Relaxed point defects in TiNb2Al3 (P4/mmm)

Each is one defect in a periodic cell, named by the atoms that it adds and removes. Nearby atoms may have rearranged, and its site needn't be the most stable one. Unless it was free, the lattice is the bulk crystal's, which may come from another functional.

One Ti vacancy (Al36Nb24Ti11, net moment 2.6 μB), relaxed in r2SCAN:
71
Lattice="5.651 -8.4765 0 5.651 8.4765 0 -2.8255 2.8255 12.3864" pbc="T T T"
Ti 5.651 -5.704 0
Ti 5.651 -2.851 0.001
Ti 2.82 -2.819 0.002
Ti 5.651 0 0
Ti 8.524 0 0.003
Ti 2.82 2.82 0.001
Ti 5.651 5.704 0
Al 4.235 -4.249 2.016
Al 7.069 -4.248 2.017
Al 1.407 -1.405 2.021
Al 4.236 -1.417 2.011
Al 7.067 -1.416 2.011
Al 1.408 1.403 2.021
Al 4.237 1.415 2.01
Al 7.067 1.416 2.01
Al 9.896 1.404 2.021
Al 4.236 4.247 2.017
Al 7.069 4.245 2.016
Al 4.246 7.07 2.021
Nb 5.654 -5.658 4.093
Nb 2.828 -2.828 4.102
Nb 5.653 -2.83 4.095
Nb 0 -0.001 4.124
Nb 2.818 0.001 4.093
Nb 5.647 0 4.089
Nb 8.48 -0.002 4.087
Nb 2.829 2.827 4.105
Nb 5.652 2.832 4.095
Nb 8.475 2.827 4.103
Nb 2.823 5.647 4.107
Nb 5.65 5.659 4.094
Al 4.243 -4.239 6.192
Al 1.417 -1.415 6.194
Al 4.236 -1.411 6.188
Al 7.064 -1.41 6.188
Al -1.413 1.413 6.193
Al 1.416 1.415 6.2
Al 4.238 1.413 6.193
Al 7.061 1.411 6.187
Al 1.412 4.235 6.198
Al 4.24 4.237 6.198
Al 7.059 4.24 6.192
Al 4.233 7.064 6.195
Nb 2.827 -2.834 8.292
Nb 5.653 -2.821 8.28
Nb 0.002 -0.002 8.283
Nb 2.825 -0.007 8.292
Nb 5.647 -0.001 8.281
Nb -0.004 2.827 8.299
Nb 2.829 2.826 8.298
Nb 5.659 2.825 8.294
Nb 8.476 2.826 8.262
Nb 2.823 5.655 8.292
Nb 5.648 5.653 8.284
Nb 2.822 8.483 8.293
Al 4.231 -4.245 10.365
Al 1.407 -1.42 10.371
Al 4.241 -1.422 10.37
Al -1.42 1.421 10.365
Al 1.409 1.41 10.376
Al 4.24 1.411 10.376
Al 7.068 1.422 10.365
Al 1.409 4.242 10.376
Al 4.24 4.242 10.376
Al 7.07 4.23 10.365
Al 1.407 7.074 10.369
Al 4.241 7.074 10.37
Ti 5.656 0.006 12.385
Ti -0.048 2.825 12.384
Ti 5.656 5.644 12.384
Ti 2.825 5.677 12.385

One Nb vacancy (Al36Nb23Ti12, net moment 0.2 μB), relaxed in r2SCAN:
71
Lattice="5.651 -8.4765 0 5.651 8.4765 0 -2.8255 2.8255 12.3864" pbc="T T T"
Ti 5.654 -5.673 0.043
Ti 2.832 -2.828 0.016
Ti 5.651 -2.836 0.02
Ti 8.469 -2.828 0.007
Ti 5.654 0.001 0.039
Ti 8.491 0 0.048
Ti 2.833 2.828 0.003
Ti 5.65 2.835 0.021
Ti 8.471 2.829 0.014
Ti 5.649 5.673 0.044
Ti 2.811 -0.001 0.057
Al 4.238 -4.252 2.028
Al 7.07 -4.253 2.027
Al 1.405 -1.401 2.045
Al 4.239 -1.421 2.035
Al 7.066 -1.421 2.034
Al 1.406 1.403 2.044
Al 4.239 1.421 2.033
Al 7.065 1.419 2.034
Al 9.899 1.399 2.045
Al 4.235 4.251 2.026
Al 7.066 4.252 2.027
Al 4.244 7.075 2.044
Nb 5.653 -5.715 4.085
Nb 5.651 -2.867 4.101
Nb 2.821 -2.822 4.095
Nb 2.778 0 4.084
Nb 5.651 0.001 4.098
Nb 8.523 0 4.088
Nb 2.824 2.822 4.098
Nb 8.481 2.821 4.092
Nb 5.651 2.869 4.099
Nb 2.828 5.653 4.096
Nb 5.649 5.718 4.084
Al 4.233 -4.255 6.185
Al 1.407 -1.403 6.17
Al 4.236 -1.421 6.18
Al 7.066 -1.422 6.181
Al 1.411 1.402 6.17
Al 4.235 1.42 6.181
Al 7.068 1.422 6.18
Al 1.418 4.223 6.187
Al 4.234 4.256 6.186
Al 7.07 4.253 6.185
Al 4.245 7.071 6.17
Al 4.243 9.88 6.169
Nb 2.826 -2.826 8.281
Nb 5.651 -2.837 8.282
Nb 0 0.001 8.284
Nb 2.819 0 8.272
Nb 5.651 0.002 8.269
Nb 0.005 2.815 8.264
Nb 2.827 2.826 8.289
Nb 5.65 2.837 8.272
Nb 8.477 2.827 8.297
Nb 2.826 5.65 8.289
Nb 5.651 5.66 8.278
Nb 2.831 8.474 8.262
Al 4.248 -4.241 10.372
Al 1.418 -1.416 10.374
Al 4.233 -1.414 10.367
Al -1.409 1.412 10.372
Al 1.412 1.417 10.378
Al 4.238 1.417 10.372
Al 7.057 1.411 10.366
Al 1.409 4.229 10.379
Al 4.242 4.238 10.379
Al 7.055 4.245 10.373
Al 1.416 7.073 10.367
Al 4.233 7.071 10.374
Ti 8.476 2.828 12.353

One Al vacancy (Al35Nb24Ti12, net moment 2.3 μB), relaxed in r2SCAN:
71
Lattice="5.651 -8.4765 0 5.651 8.4765 0 -2.8255 2.8255 12.3864" pbc="T T T"
Ti 2.825 -2.824 0.002
Ti 5.65 -2.826 0.004
Ti 5.648 -5.653 0.059
Ti 2.829 0.004 0.062
Ti 2.834 2.825 0.06
Ti 5.641 8.476 0.054
Al 4.234 -4.24 2.022
Al 7.068 -4.217 2.03
Al 1.41 -1.435 2.027
Al 4.245 -1.413 2.024
Al 7.066 -1.414 2.02
Al 4.275 1.412 2.033
Al 7.065 1.412 2.022
Al 9.855 1.412 2.03
Al 4.247 4.239 2.025
Al 7.064 4.238 2.019
Al 4.232 7.062 2.023
Nb 5.663 -5.662 4.042
Nb 0.006 0.008 4.043
Nb 2.813 0.01 4.04
Nb 2.82 2.818 4.045
Nb 2.828 -2.824 4.097
Nb 5.65 -2.827 4.096
Nb 5.652 -0.005 4.106
Nb 8.472 -0.004 4.107
Nb 5.655 2.83 4.109
Nb 8.476 2.83 4.105
Nb 2.829 5.651 4.102
Nb 5.649 5.653 4.102
Al 4.247 -4.243 6.179
Al 1.412 -1.394 6.174
Al 4.23 -1.408 6.182
Al 7.064 -1.419 6.195
Al -1.397 1.413 6.174
Al 1.413 1.412 6.151
Al 4.222 1.412 6.178
Al 7.063 1.412 6.197
Al 1.415 4.22 6.173
Al 4.232 4.233 6.19
Al 7.063 4.245 6.195
Al 4.247 7.069 6.188
Nb 2.831 -2.821 8.279
Nb 5.649 -2.841 8.28
Nb 0.004 0.012 8.287
Nb 2.82 -0.002 8.287
Nb 5.644 -0.01 8.281
Nb 0 2.825 8.28
Nb 2.816 2.817 8.288
Nb 5.649 2.825 8.283
Nb 8.487 2.834 8.277
Nb 2.821 5.645 8.286
Nb 5.658 5.663 8.287
Nb 2.829 8.48 8.281
Al 4.239 -4.236 10.393
Al 1.42 -1.414 10.375
Al 4.238 -1.424 10.376
Al -1.414 1.426 10.377
Al 1.404 1.419 10.377
Al 4.236 1.407 10.369
Al 7.068 1.418 10.366
Al 1.404 4.236 10.377
Al 4.237 4.24 10.367
Al 7.071 4.241 10.37
Al 1.405 7.058 10.367
Al 4.237 7.07 10.369
Ti 5.652 -0.002 12.384
Ti 2.831 2.822 12.38
Ti 5.644 2.821 12.374
Ti 2.833 5.654 12.378
Ti 5.645 5.655 12.378
Ti 2.823 8.476 12.383
